Relaxed structures from a DFT study of the gas-phase ligand exchange TaF5 + BH3 → TaHF4 + BH2F

They can include metastable forms and fragments. Learned potentials proposed many of the starting structures.

An intermediate (1 B, 5 F, 3 H and 1 Ta atoms, singlet), relaxed in ωB97X-D3(BJ):
10
pbc="F F F"
Ta -0.537 -0.634 0.661
F 0.324 0.413 1.946
F -0.699 1.096 -0.435
F -0.921 -1.527 -0.933
F -2.267 -0.436 1.275
F 0.1 -2.188 1.433
B 0.758 0.938 -0.963
H 0.72 0.698 -2.131
H 1.09 -0.168 -0.354
H 1.432 1.807 -0.499
